CaFeSn3 (I4mm)

The starting structure is a guess, made by putting other elements into a known structure and scaling its cell.

How was it computed?
Our DFT code relaxed the cell in PBEsol, with our DFT code's soft PAW datasets, plane waves to 420 eV, Gaussian smearing of 0.1 eV. That geometry also served for the hybrid HSE06 (our DFT code) and r2SCAN (VASP). A copy was also relaxed with the machine-learned potential MACE-MPA-0.

Computing times, on virtual CPUs of a shared AMD EPYC server
Method | k-points | One run
PBEsol (our DFT code) | 9×9×9 | 67 s on 1 CPU
r2SCAN (VASP) | 9×9×9 | not given
SCAN+rVV10 (VASP) | 9×9×9 | not given
HSE06 (our DFT code) | 9×9×9 | 94 s on 16 CPUs
MACE-MPA-0 | n/a | under 1 s on 1 CPU
PBEsol+DMFT (w2dynamics) | 8×8×8 | not given
One run is the wall time to compute the 5-atom cell from scratch, at fixed geometry with those k-points, plus any analysis of its bands, orbitals and charges, which differs between methods. DMFT's k-points and times are for primitive cells, which can have fewer atoms, and one run covers its bands and all the iterations of its loop.

HSE06 tends to make a metal's bands too wide and its moments too large, so a GGA is often nearer to measurement. The density of states is a broadened average over interpolated bands, and can be 20% or more from the value at the Fermi level itself. Bulk CaFeSn3 was computed with parallel spins. At its relaxed geometry under PBEsol, the lower of two antiparallel starts ends within 15 meV per magnetic atom, so the true order is left open.

Where are the atoms?
The crystal is tetragonal (I4mm). Its primitive cell in extended XYZ format, in Å:
5
Lattice="0 -4.7176 0 -4.7176 0 0 2.3588 -2.3588 -5.2825" pbc="T T T"
Ca -2.359 -2.359 -5.216
Fe -2.359 -2.359 -1.765
Sn 0 -4.718 -4.636
Sn -2.359 -4.718 -2.58
Sn 0 -2.359 -2.58

What does the calculation predict?
Formation energy (eV/atom): PBEsol gives −0.234, MACE-MPA-0 gives −0.181
Spin moment per atom (μB): PBEsol gives 0.23, HSE06 gives 0.40, r2SCAN gives 0.32
Volume per atom (Å³): PBEsol gives 23.51, MACE-MPA-0 gives 24.71
Bulk modulus (GPa): PBEsol gives 62
Density of states at E_F (states/eV per atom): PBEsol gives 0.74, HSE06 gives 0.40, r2SCAN gives 0.51
Shear modulus (GPa): PBEsol gives 18

It has no band gap in PBEsol, and the states at the Fermi level are mainly Fe d and Sn p. It has none in HSE06 either. Dynamical mean-field theory (PBEsol+DMFT in w2dynamics; U = 6.6 eV and J = 0.82 eV on Fe d) describes the paramagnet at 600 K. Such results depend on U and J. The paramagnet is a Fermi liquid. It has a mass enhancement of 1.5 and unscreened d moments of up to 0.7 μB.

What is known of its stability?
At 0 K, PBEsol finds no imaginary vibration at the zone centre, though MACE-MPA-0 finds almost no stiffness against one strain.